Relaxed structures from a DFT study of Al on Si's site at the single Shockley stacking fault (3,1) on (0001) in SiC (P63mc); 4H polytype

They can include metastable forms, forms that only their symmetry keeps from distorting, and reference structures, such as a clean host or a free molecule. Many lattices were held, and may come from another functional. Learned potentials proposed many of the starting structures, and made any amorphous part.

A periodic cell with the fault and a point defect at one site (1 Al, 144 C and 143 Si atoms, charge -1), relaxed in r2SCAN:
288
Lattice="9.2277 -5.3276 0 0 10.6552 0 -1.538 -0.8879 30.2142" pbc="T T T"
Si 4.615 -2.664 0.001
Si 7.691 -2.664 0.001
Si 0.001 0 0.001
Si 3.077 0 0.001
Si 6.152 0 0.001
Si 1.539 2.664 0.001
Si 4.615 2.664 0.001
Si 7.69 2.664 0.001
Si 0.001 5.328 0.001
Si 3.077 5.327 0.001
Si 6.153 5.327 0.001
Si 1.539 7.991 0.001
C 4.615 -2.664 1.893
C 7.691 -2.664 1.893
C 0.001 0 1.893
C 3.077 0 1.893
C 6.152 0 1.893
C 1.539 2.663 1.893
C 4.615 2.663 1.893
C 7.691 2.664 1.893
C 0.001 5.327 1.893
C 3.077 5.327 1.893
C 6.153 5.327 1.893
C 1.539 7.991 1.893
Si 7.691 -4.44 2.519
Si 3.077 -1.776 2.519
Si 6.153 -1.776 2.519
Si 1.539 0.888 2.519
Si 4.615 0.888 2.519
Si 7.69 0.888 2.519
Si 0.001 3.551 2.519
Si 3.077 3.551 2.519
Si 6.152 3.551 2.519
Si 1.539 6.215 2.519
Si 4.614 6.215 2.519
Si 0.001 8.879 2.519
C 7.69 -4.44 4.402
C 3.076 -1.776 4.402
C 6.152 -1.776 4.402
C 1.538 0.887 4.403
C 4.614 0.887 4.403
C 7.69 0.887 4.402
C 0 3.551 4.403
C 3.076 3.551 4.403
C 6.152 3.551 4.403
C 1.538 6.215 4.402
C 4.614 6.215 4.402
C 0.001 8.879 4.402
Si 6.152 -3.553 5.036
Si 1.538 -0.888 5.038
Si 4.614 -0.889 5.038
Si 7.69 -0.889 5.037
Si 0 1.775 5.038
Si 3.076 1.775 5.038
Si 6.152 1.775 5.038
Si 1.538 4.439 5.038
Si 4.614 4.439 5.038
Si 7.69 4.439 5.037
Si 0 7.103 5.036
Si 3.076 7.103 5.037
C 6.152 -3.552 6.923
C 1.538 -0.888 6.926
C 4.614 -0.888 6.926
C 7.69 -0.889 6.926
C 0 1.775 6.926
C 3.076 1.775 6.927
C 6.152 1.775 6.926
C 1.538 4.439 6.926
C 4.614 4.439 6.926
C 7.689 4.439 6.925
C 0 7.103 6.923
C 3.076 7.103 6.925
Si 7.689 -4.44 7.555
Si 3.076 -1.776 7.557
Si 6.152 -1.777 7.555
Si 1.538 0.887 7.558
Si 4.614 0.887 7.558
Si 7.691 0.888 7.555
Si 0 3.551 7.557
Si 3.076 3.551 7.558
Si 6.151 3.551 7.557
Si 1.537 6.216 7.555
Si 4.614 6.216 7.555
Si 0 8.878 7.555
C 7.688 -4.44 9.434
C 3.076 -1.775 9.437
C 6.153 -1.778 9.434
C 1.537 0.887 9.438
C 4.615 0.887 9.438
C 7.692 0.888 9.434
C 0.001 3.551 9.438
C 3.076 3.552 9.438
C 6.151 3.552 9.438
C 1.537 6.217 9.434
C 4.615 6.217 9.434
C -0.001 8.877 9.434
Si 4.614 -2.663 10.075
Si 7.691 -2.665 10.075
Si -0.003 -0.002 10.071
Si 3.076 0.001 10.08
Si 6.156 -0.002 10.071
Si 1.539 2.663 10.08
Si 4.613 2.663 10.08
Si 7.689 2.663 10.075
Si 0.001 5.327 10.075
Si 3.076 5.332 10.071
Si 6.151 5.328 10.075
Si 1.537 7.992 10.075
C -0.009 -0.005 11.949
C 6.161 -0.005 11.949
C 3.077 5.338 11.949
C 4.616 -2.66 11.963
C 7.692 -2.666 11.963
C 3.076 0.002 11.964
C 1.54 2.663 11.964
C 4.613 2.663 11.964
C 7.688 2.661 11.963
C 0.004 5.327 11.963
C 6.149 5.327 11.963
C 1.537 7.995 11.963
Si 7.689 -4.443 12.593
Si 3.076 -1.77 12.595
Si 6.156 -1.775 12.593
Si 1.527 0.882 12.602
Si 4.625 0.882 12.602
Si 7.692 0.884 12.593
Si 0.005 3.549 12.595
Si 6.147 3.549 12.595
Si 3.076 3.564 12.602
Si 1.541 6.219 12.593
Si 4.612 6.219 12.593
Si -0.004 8.88 12.593
C 1.468 0.847 14.449
C 4.685 0.848 14.449
C 3.077 3.633 14.449
C 7.676 -4.443 14.479
C 3.077 -1.771 14.479
C 6.163 -1.786 14.479
C 7.705 0.885 14.479
C 0.005 3.55 14.479
C 6.149 3.55 14.479
C 1.534 6.23 14.479
C 4.619 6.23 14.479
C -0.009 8.869 14.479
Si 6.153 -3.551 15.1
Si 1.527 -0.88 15.093
Si 4.626 -0.879 15.093
Si 7.696 -0.891 15.1
Si 0.002 1.762 15.093
Al 3.076 1.776 15.103
Si 6.151 1.762 15.093
Si 1.552 4.446 15.093
Si 4.602 4.446 15.093
Si 7.685 4.437 15.099
Si 0.001 7.104 15.1
Si 3.077 7.11 15.1
C 6.153 -3.551 16.994
C 1.539 -0.887 16.993
C 4.615 -0.887 16.993
C 7.692 -0.888 16.994
C 0.002 1.776 16.993
C 6.152 1.776 16.993
C 1.54 4.439 16.993
C 4.615 4.44 16.993
C 7.69 4.44 16.993
C 0.001 7.104 16.994
C 3.077 7.105 16.994
C 3.077 1.776 17.083
Si 4.615 -2.66 17.616
Si 7.694 -2.665 17.616
Si 0.003 0.002 17.616
Si 3.077 0.012 17.627
Si 6.151 0.002 17.617
Si 1.549 2.658 17.627
Si 4.604 2.658 17.627
Si 7.687 2.662 17.616
Si 0.004 5.326 17.616
Si 3.077 5.325 17.616
Si 6.15 5.326 17.616
Si 1.539 7.995 17.616
C 4.614 -2.665 19.518
C 7.689 -2.663 19.518
C 0.001 0.001 19.519
C 3.076 -0.01 19.532
C 6.151 0.001 19.519
C 1.529 2.669 19.532
C 4.623 2.669 19.532
C 7.691 2.664 19.518
C -0.001 5.328 19.518
C 3.076 5.327 19.519
C 6.153 5.328 19.518
C 1.538 7.99 19.517
Si 6.152 -3.552 20.139
Si 1.539 -0.89 20.144
Si 4.613 -0.89 20.144
Si 7.689 -0.888 20.139
Si -0.001 1.777 20.144
Si 3.076 1.776 20.136
Si 6.153 1.777 20.144
Si 1.536 4.44 20.144
Si 4.616 4.44 20.144
Si 7.691 4.44 20.139
Si 0 7.103 20.139
Si 3.076 7.103 20.139
C 6.151 -3.552 22.039
C 1.535 -0.889 22.043
C 4.615 -0.89 22.043
C 7.69 -0.889 22.04
C -0.002 1.774 22.043
C 3.075 1.775 22.04
C 6.153 1.774 22.043
C 1.538 4.442 22.043
C 4.613 4.442 22.043
C 7.689 4.439 22.04
C -0.001 7.103 22.039
C 3.075 7.104 22.04
Si 4.614 -2.665 22.659
Si 7.689 -2.664 22.659
Si -0.002 -0.001 22.66
Si 3.075 0 22.657
Si 6.152 -0.001 22.66
Si 1.538 2.663 22.657
Si 4.613 2.663 22.657
Si 7.69 2.663 22.659
Si 0 5.328 22.659
Si 3.075 5.329 22.66
Si 6.151 5.328 22.659
Si 1.537 7.991 22.659
C 4.613 -2.665 24.551
C 7.689 -2.664 24.551
C -0.001 -0.001 24.552
C 3.076 -0.001 24.551
C 6.152 -0.001 24.552
C 1.537 2.664 24.551
C 4.614 2.664 24.551
C 7.69 2.664 24.551
C -0.001 5.328 24.551
C 3.075 5.328 24.552
C 6.152 5.328 24.551
C 1.537 7.991 24.551
Si 7.689 -4.44 25.178
Si 3.076 -1.776 25.178
Si 6.151 -1.776 25.178
Si 1.538 0.888 25.177
Si 4.613 0.888 25.178
Si 7.689 0.888 25.178
Si 0 3.551 25.178
Si 3.076 3.551 25.178
Si 6.152 3.552 25.178
Si 1.537 6.215 25.178
Si 4.614 6.215 25.178
Si 0 8.879 25.178
C 7.69 -4.44 27.075
C 3.076 -1.776 27.075
C 6.152 -1.776 27.075
C 1.538 0.888 27.074
C 4.614 0.888 27.074
C 7.69 0.888 27.075
C 0 3.551 27.074
C 3.076 3.551 27.074
C 6.152 3.551 27.075
C 1.538 6.215 27.075
C 4.614 6.215 27.075
C 0 8.879 27.075
Si 4.614 -2.664 27.696
Si 7.69 -2.664 27.696
Si 0 0 27.696
Si 3.076 0 27.696
Si 6.152 0 27.696
Si 1.538 2.663 27.696
Si 4.614 2.664 27.696
Si 7.69 2.663 27.696
Si 0 5.327 27.696
Si 3.076 5.327 27.696
Si 6.152 5.327 27.696
Si 1.538 7.991 27.696
C 4.615 -2.664 29.585
C 7.691 -2.664 29.585
C 0.001 0 29.584
C 3.077 0 29.584
C 6.153 0 29.585
C 1.539 2.664 29.584
C 4.615 2.664 29.584
C 7.691 2.664 29.585
C 0.001 5.328 29.584
C 3.077 5.328 29.584
C 6.153 5.327 29.584
C 1.539 7.991 29.585

A periodic cell with the fault and a point defect at one site (1 Al, 144 C and 143 Si atoms, charge -1), relaxed in r2SCAN:
288
Lattice="9.2277 -5.3276 0 0 10.6552 0 -1.538 -0.8879 30.2142" pbc="T T T"
Si 4.615 -2.664 0
Si 7.691 -2.664 0
Si 0.001 0 -0.001
Si 3.077 0 -0.001
Si 6.153 0 0
Si 1.539 2.663 0
Si 4.615 2.663 0
Si 7.691 2.663 0
Si 0.001 5.327 0
Si 3.077 5.327 0
Si 6.153 5.327 0
Si 1.539 7.991 0
C 4.615 -2.664 1.895
C 7.691 -2.665 1.894
C 0.001 -0.001 1.894
C 3.077 -0.001 1.894
C 6.153 -0.001 1.894
C 1.539 2.663 1.894
C 4.615 2.663 1.894
C 7.691 2.663 1.895
C 0.001 5.327 1.894
C 3.077 5.327 1.894
C 6.153 5.327 1.894
C 1.539 7.991 1.894
Si 7.691 -4.44 2.518
Si 3.077 -1.776 2.518
Si 6.153 -1.777 2.518
Si 1.539 0.887 2.517
Si 4.615 0.887 2.518
Si 7.691 0.887 2.518
Si 0.001 3.551 2.518
Si 3.077 3.551 2.518
Si 6.153 3.551 2.518
Si 1.539 6.215 2.518
Si 4.615 6.215 2.518
Si 0.001 8.879 2.517
C 7.691 -4.441 4.404
C 3.077 -1.777 4.404
C 6.153 -1.777 4.404
C 1.539 0.887 4.403
C 4.615 0.887 4.404
C 7.69 0.887 4.404
C 0.001 3.551 4.404
C 3.077 3.551 4.404
C 6.152 3.551 4.404
C 1.539 6.215 4.404
C 4.615 6.214 4.404
C 0.001 8.879 4.404
Si 6.153 -3.553 5.037
Si 1.539 -0.889 5.037
Si 4.615 -0.889 5.037
Si 7.691 -0.889 5.037
Si 0.001 1.775 5.036
Si 3.076 1.775 5.036
Si 6.152 1.775 5.037
Si 1.539 4.439 5.037
Si 4.614 4.439 5.037
Si 7.69 4.439 5.036
Si 0.001 7.103 5.037
Si 3.077 7.103 5.037
C 6.152 -3.553 6.927
C 1.538 -0.889 6.927
C 4.614 -0.889 6.927
C 7.69 -0.889 6.927
C 0 1.775 6.927
C 3.076 1.775 6.927
C 6.152 1.775 6.927
C 1.538 4.439 6.927
C 4.614 4.438 6.927
C 7.69 4.439 6.927
C 0 7.102 6.927
C 3.076 7.102 6.927
Si 7.69 -4.441 7.555
Si 3.076 -1.777 7.555
Si 6.152 -1.777 7.555
Si 1.538 0.887 7.555
Si 4.614 0.886 7.555
Si 7.69 0.887 7.555
Si 0 3.551 7.555
Si 3.076 3.551 7.555
Si 6.152 3.551 7.555
Si 1.538 6.215 7.555
Si 4.614 6.214 7.555
Si 0 8.878 7.555
C 7.69 -4.441 9.437
C 3.076 -1.777 9.437
C 6.152 -1.777 9.437
C 1.538 0.887 9.437
C 4.614 0.887 9.437
C 7.689 0.887 9.437
C 0 3.551 9.438
C 3.076 3.551 9.437
C 6.152 3.551 9.437
C 1.538 6.215 9.437
C 4.614 6.214 9.437
C 0 8.879 9.437
Si 4.615 -2.665 10.073
Si 7.69 -2.665 10.075
Si 0 -0.001 10.076
Si 3.076 -0.001 10.075
Si 6.152 -0.001 10.075
Si 1.538 2.663 10.075
Si 4.613 2.662 10.073
Si 7.69 2.663 10.075
Si 0 5.328 10.073
Si 3.076 5.327 10.075
Si 6.152 5.327 10.075
Si 1.538 7.991 10.075
C 4.617 -2.667 11.958
C 7.691 -2.665 11.962
C 0 -0.001 11.963
C 3.076 -0.001 11.961
C 6.152 -0.001 11.963
C 1.537 2.663 11.962
C 4.611 2.661 11.959
C 7.69 2.664 11.962
C 0 5.331 11.959
C 3.076 5.327 11.963
C 6.153 5.326 11.961
C 1.538 7.992 11.962
Si 7.691 -4.441 12.599
Si 3.08 -1.779 12.59
Si 6.154 -1.778 12.594
Si 1.537 0.887 12.599
Si 4.612 0.886 12.594
Si 7.69 0.889 12.594
Si 3.074 3.55 12.594
Si 6.148 3.549 12.59
Si 0 3.555 12.59
Si 1.538 6.217 12.594
Si 4.616 6.214 12.594
Si 0 8.88 12.599
C 7.692 -4.441 14.477
C 3.085 -1.781 14.462
C 6.156 -1.777 14.476
C 1.537 0.887 14.477
C 4.612 0.885 14.476
C 7.69 0.891 14.476
C 6.144 3.547 14.462
C 0.001 3.561 14.463
C 3.073 3.55 14.476
C 1.539 6.219 14.476
C 4.617 6.213 14.476
C 0.001 8.881 14.477
Si 6.157 -3.555 15.109
Si 1.549 -0.894 15.117
Si 4.616 -0.892 15.106
Si 7.693 -0.885 15.107
Si 0.001 1.787 15.117
Si 3.072 1.772 15.109
Si 6.148 1.776 15.106
Si 1.536 4.443 15.106
Si 4.613 4.435 15.106
Si 7.68 4.433 15.116
Si 0.001 7.109 15.109
Si 3.081 7.103 15.106
C 6.157 -3.554 16.993
C 1.609 -0.929 16.963
C 4.63 -0.892 16.992
C 7.687 -0.874 16.992
C 3.073 1.773 16.993
C 6.142 1.764 16.992
C 0.001 1.857 16.964
C 4.6 4.436 16.992
C 7.62 4.399 16.963
C 1.543 4.454 16.992
C 0.001 7.108 16.993
C 3.087 7.092 16.992
Si 4.62 -2.668 17.617
Si 7.704 -2.657 17.611
Al 0.001 0 17.623
Si 3.076 -0.016 17.611
Si 6.153 -0.001 17.618
Si 1.525 2.67 17.611
Si 4.609 2.66 17.617
Si 7.677 2.672 17.611
Si 0.001 5.334 17.617
Si 3.077 5.327 17.618
Si 6.153 5.312 17.611
Si 1.551 8 17.611
C 4.615 -2.665 19.516
C 7.692 -2.664 19.515
C 3.076 -0.003 19.515
C 6.152 -0.001 19.516
C 1.536 2.664 19.515
C 4.613 2.662 19.515
C 7.688 2.665 19.515
C 0 5.328 19.516
C 3.076 5.327 19.516
C 6.152 5.325 19.515
C 1.54 7.992 19.515
C 0 -0.001 19.605
Si 6.156 -3.555 20.134
Si 1.528 -0.883 20.148
Si 4.612 -0.888 20.137
Si 7.69 -0.891 20.137
Si 0 1.763 20.148
Si 3.072 1.773 20.135
Si 6.154 1.777 20.137
Si 1.538 4.437 20.137
Si 4.616 4.44 20.137
Si 7.7 4.445 20.148
Si 0 7.107 20.134
Si 3.074 7.104 20.137
C 6.153 -3.554 22.038
C 4.615 -0.89 22.038
C 7.689 -0.887 22.039
C 3.074 1.774 22.038
C 6.15 1.774 22.039
C 1.538 4.44 22.039
C 4.612 4.438 22.039
C -0.001 7.104 22.038
C 3.077 7.102 22.039
C 1.546 -0.894 22.053
C 0 1.785 22.053
C 7.681 4.434 22.053
Si 4.615 -2.666 22.655
Si 7.691 -2.663 22.659
Si 0 -0.001 22.652
Si 3.076 -0.003 22.659
Si 6.151 -0.001 22.655
Si 1.537 2.665 22.659
Si 4.612 2.662 22.655
Si 7.687 2.663 22.659
Si 0 5.328 22.655
Si 3.076 5.327 22.655
Si 6.151 5.325 22.659
Si 1.539 7.991 22.659
C 4.613 -2.664 24.55
C 4.614 2.663 24.55
C 0 5.326 24.55
C 7.688 -2.663 24.554
C 0 -0.001 24.552
C 3.078 0 24.553
C 6.152 -0.001 24.55
C 1.54 2.664 24.553
C 7.69 2.661 24.554
C 3.076 5.327 24.55
C 6.15 5.328 24.554
C 1.538 7.988 24.554
Si 7.69 -4.44 25.176
Si 3.076 -1.777 25.176
Si 6.151 -1.776 25.177
Si 1.538 0.887 25.176
Si 4.615 0.888 25.177
Si 7.69 0.886 25.177
Si 0 3.551 25.176
Si 3.077 3.551 25.177
Si 6.152 3.551 25.176
Si 1.538 6.214 25.177
Si 4.613 6.215 25.177
Si 0 8.879 25.176
C 7.69 -4.44 27.075
C 3.076 -1.777 27.075
C 6.151 -1.776 27.076
C 1.538 0.887 27.075
C 4.615 0.888 27.076
C 7.69 0.886 27.076
C 0 3.551 27.075
C 3.077 3.551 27.076
C 6.152 3.551 27.075
C 1.538 6.214 27.076
C 4.614 6.215 27.075
C 0 8.878 27.075
Si 4.614 -2.664 27.695
Si 7.69 -2.664 27.694
Si 0 -0.001 27.694
Si 3.077 0 27.694
Si 6.152 -0.001 27.695
Si 1.539 2.663 27.694
Si 4.615 2.663 27.695
Si 7.69 2.663 27.694
Si 0 5.327 27.695
Si 3.076 5.327 27.695
Si 6.152 5.327 27.694
Si 1.538 7.99 27.694
C 4.615 -2.664 29.585
C 7.691 -2.664 29.585
C 0.001 0 29.585
C 3.077 0 29.585
C 6.153 0 29.586
C 1.539 2.663 29.585
C 4.615 2.663 29.586
C 7.691 2.663 29.585
C 0.001 5.327 29.586
C 3.077 5.327 29.586
C 6.153 5.327 29.585
C 1.539 7.991 29.585

A periodic cell with the fault and a point defect at one site (1 Al, 144 C and 143 Si atoms, charge -1), relaxed in r2SCAN:
288
Lattice="9.2277 -5.3276 0 0 10.6552 0 -1.538 -0.8879 30.2142" pbc="T T T"
Si 4.614 -2.664 0.002
Si 7.69 -2.664 0.002
Si 0 0 0.002
Si 3.076 0 0.002
Si 6.152 0 0.002
Si 1.538 2.664 0.002
Si 4.614 2.664 0.002
Si 7.69 2.664 0.002
Si 0 5.327 0.002
Si 3.076 5.327 0.002
Si 6.152 5.327 0.002
Si 1.538 7.991 0.002
C 4.614 -2.664 1.892
C 7.69 -2.664 1.892
C 0 0 1.892
C 3.076 0 1.892
C 6.152 0 1.892
C 1.538 2.664 1.892
C 4.614 2.664 1.892
C 7.69 2.664 1.892
C 0 5.327 1.892
C 3.076 5.327 1.892
C 6.152 5.328 1.892
C 1.538 7.991 1.892
Si 7.69 -4.44 2.52
Si 3.076 -1.776 2.52
Si 6.152 -1.776 2.519
Si 1.538 0.888 2.521
Si 4.614 0.888 2.52
Si 7.69 0.888 2.519
Si 0 3.551 2.52
Si 3.076 3.551 2.52
Si 6.152 3.552 2.519
Si 1.538 6.215 2.519
Si 4.614 6.215 2.519
Si 0 8.879 2.52
C 7.689 -4.44 4.402
C 3.075 -1.776 4.402
C 6.151 -1.776 4.4
C 1.537 0.887 4.402
C 4.613 0.888 4.402
C 7.689 0.887 4.4
C -0.001 3.551 4.402
C 3.075 3.551 4.402
C 6.152 3.551 4.4
C 1.537 6.215 4.4
C 4.613 6.215 4.4
C 0 8.879 4.402
Si 6.15 -3.552 5.037
Si 1.537 -0.888 5.041
Si 4.613 -0.889 5.039
Si 7.688 -0.889 5.037
Si 0 1.775 5.041
Si 3.075 1.775 5.041
Si 6.152 1.776 5.038
Si 1.537 4.439 5.039
Si 4.614 4.439 5.037
Si 7.689 4.439 5.039
Si -0.001 7.102 5.037
Si 3.075 7.102 5.038
C 6.149 -3.551 6.923
C 1.537 -0.888 6.927
C 4.612 -0.888 6.925
C 7.687 -0.888 6.923
C 0 1.775 6.927
C 3.074 1.775 6.927
C 6.152 1.776 6.923
C 1.537 4.439 6.925
C 4.615 4.44 6.923
C 7.689 4.439 6.925
C 0 7.101 6.923
C 3.075 7.101 6.923
Si 7.687 -4.439 7.556
Si 3.075 -1.778 7.556
Si 6.15 -1.776 7.557
Si 1.537 0.887 7.569
Si 4.614 0.889 7.556
Si 7.689 0.887 7.555
Si -0.003 3.552 7.556
Si 3.077 3.552 7.556
Si 6.152 3.552 7.557
Si 1.537 6.214 7.557
Si 4.613 6.215 7.556
Si 0 8.877 7.556
C 7.685 -4.438 9.431
C 3.076 -1.781 9.431
C 6.15 -1.776 9.438
C 1.537 0.888 9.448
C 4.618 0.89 9.431
C 7.689 0.888 9.436
C -0.005 3.554 9.431
C 3.08 3.554 9.431
C 6.152 3.552 9.438
C 1.537 6.214 9.438
C 4.613 6.215 9.436
C -0.001 8.874 9.431
Si 4.613 -2.665 10.076
Si 7.691 -2.665 10.073
Si -0.011 -0.006 10.084
Si 3.086 -0.006 10.084
Si 6.152 0.001 10.075
Si 1.538 2.675 10.084
Si 4.612 2.663 10.073
Si 7.69 2.662 10.076
Si -0.002 5.328 10.076
Si 3.077 5.327 10.076
Si 6.151 5.329 10.076
Si 1.538 7.993 10.073
C -0.075 -0.044 11.934
C 3.151 -0.043 11.934
C 1.538 2.751 11.934
C 4.623 -2.676 11.967
C 7.693 -2.666 11.963
C 6.167 -0.002 11.966
C 4.611 2.662 11.963
C 7.68 2.651 11.967
C -0.006 5.342 11.967
C 3.082 5.342 11.966
C 6.137 5.326 11.966
C 1.538 7.995 11.963
Si 7.691 -4.453 12.578
Si 3.087 -1.768 12.578
Si 6.156 -1.778 12.584
Al 1.538 0.888 12.579
Si 4.613 0.875 12.578
Si 7.69 0.888 12.588
Si 6.147 3.549 12.584
Si 0.012 3.558 12.578
Si 3.064 3.558 12.578
Si 1.538 6.221 12.584
Si 4.614 6.216 12.588
Si -0.011 8.887 12.578
C 7.691 -4.439 14.478
C 3.076 -1.775 14.478
C 6.153 -1.776 14.478
C 4.614 0.889 14.478
C 7.69 0.888 14.482
C 0.001 3.551 14.478
C 3.077 3.551 14.478
C 6.152 3.552 14.478
C 1.539 6.217 14.478
C 4.614 6.216 14.482
C 0.001 8.88 14.478
C 1.539 0.888 14.562
Si 6.156 -3.553 15.098
Si 1.539 -0.874 15.106
Si 4.612 -0.886 15.096
Si 7.693 -0.89 15.098
Si 0.012 1.769 15.107
Si 3.065 1.769 15.106
Si 6.149 1.775 15.098
Si 1.539 4.437 15.096
Si 4.612 4.438 15.098
Si 7.693 4.441 15.096
Si 0.001 7.107 15.098
Si 3.076 7.107 15.098
C 6.152 -3.55 16.995
C 1.539 -0.897 17.008
C 4.614 -0.887 16.994
C 7.689 -0.888 16.995
C -0.008 1.781 17.008
C 3.086 1.781 17.008
C 6.154 1.777 16.995
C 1.539 4.439 16.994
C 4.616 4.44 16.995
C 7.691 4.44 16.994
C 0.001 7.102 16.995
C 3.076 7.103 16.995
Si 4.613 -2.663 17.617
Si 7.689 -2.663 17.624
Si 0.002 0.001 17.62
Si 3.075 0.001 17.62
Si 6.152 0.001 17.617
Si 1.539 2.662 17.62
Si 4.617 2.665 17.624
Si 7.692 2.664 17.617
Si 0.001 5.327 17.617
Si 3.077 5.327 17.617
Si 6.153 5.329 17.617
Si 1.539 7.99 17.624
C 4.613 -2.664 19.518
C 7.687 -2.662 19.523
C 0 0 19.521
C 3.077 0 19.521
C 6.152 0.001 19.518
C 1.538 2.664 19.521
C 4.617 2.665 19.523
C 7.691 2.664 19.518
C 0 5.327 19.518
C 3.077 5.327 19.518
C 6.153 5.328 19.518
C 1.538 7.988 19.522
Si 6.151 -3.551 20.142
Si 1.538 -0.889 20.142
Si 4.614 -0.888 20.141
Si 7.689 -0.887 20.142
Si -0.001 1.776 20.142
Si 3.077 1.776 20.142
Si 6.153 1.776 20.142
Si 1.538 4.439 20.141
Si 4.615 4.44 20.142
Si 7.69 4.44 20.142
Si 0 7.102 20.142
Si 3.076 7.102 20.142
C 6.151 -3.552 22.04
C 1.538 -0.889 22.04
C 4.614 -0.889 22.04
C 7.689 -0.888 22.04
C -0.001 1.776 22.04
C 3.076 1.775 22.04
C 6.152 1.775 22.04
C 1.538 4.44 22.04
C 4.614 4.44 22.04
C 7.689 4.439 22.04
C -0.001 7.103 22.04
C 3.076 7.103 22.04
Si 4.614 -2.664 22.66
Si 7.689 -2.664 22.659
Si 0 0 22.659
Si 3.076 -0.001 22.659
Si 6.151 -0.001 22.66
Si 1.538 2.663 22.659
Si 4.614 2.663 22.659
Si 7.689 2.663 22.66
Si 0 5.327 22.66
Si 3.076 5.327 22.66
Si 6.151 5.327 22.66
Si 1.538 7.991 22.659
C 7.689 -2.664 24.55
C -0.001 -0.001 24.55
C 3.076 -0.001 24.55
C 1.537 2.663 24.55
C 4.613 2.663 24.55
C 7.689 2.663 24.55
C 6.151 5.327 24.55
C 1.537 7.991 24.55
C 4.613 -2.664 24.55
C 6.151 -0.001 24.55
C -0.001 5.327 24.55
C 3.075 5.327 24.55
Si 7.689 -4.44 25.179
Si 3.075 -1.776 25.179
Si 6.151 -1.776 25.179
Si 1.538 0.887 25.178
Si 4.613 0.887 25.179
Si 7.689 0.887 25.179
Si 0 3.551 25.179
Si 3.075 3.551 25.179
Si 6.151 3.551 25.179
Si 1.537 6.215 25.179
Si 4.613 6.215 25.179
Si 0 8.879 25.179
C 7.689 -4.44 27.073
C 3.076 -1.776 27.073
C 6.151 -1.776 27.074
C 1.538 0.887 27.073
C 4.613 0.887 27.073
C 7.689 0.887 27.073
C 0 3.551 27.073
C 3.076 3.551 27.073
C 6.152 3.551 27.073
C 1.538 6.215 27.073
C 4.614 6.215 27.073
C 0 8.879 27.073
Si 4.613 -2.664 27.697
Si 7.69 -2.664 27.697
Si 0 0 27.697
Si 3.076 0 27.697
Si 6.152 0 27.697
Si 1.538 2.663 27.697
Si 4.614 2.663 27.697
Si 7.689 2.663 27.697
Si 0 5.327 27.697
Si 3.076 5.327 27.697
Si 6.152 5.327 27.697
Si 1.538 7.991 27.697
C 4.614 -2.664 29.583
C 7.69 -2.664 29.583
C 0 0 29.583
C 3.076 0 29.583
C 6.152 0 29.583
C 1.538 2.664 29.583
C 4.614 2.664 29.583
C 7.69 2.664 29.583
C 0 5.328 29.583
C 3.076 5.328 29.583
C 6.152 5.328 29.583
C 1.538 7.991 29.583
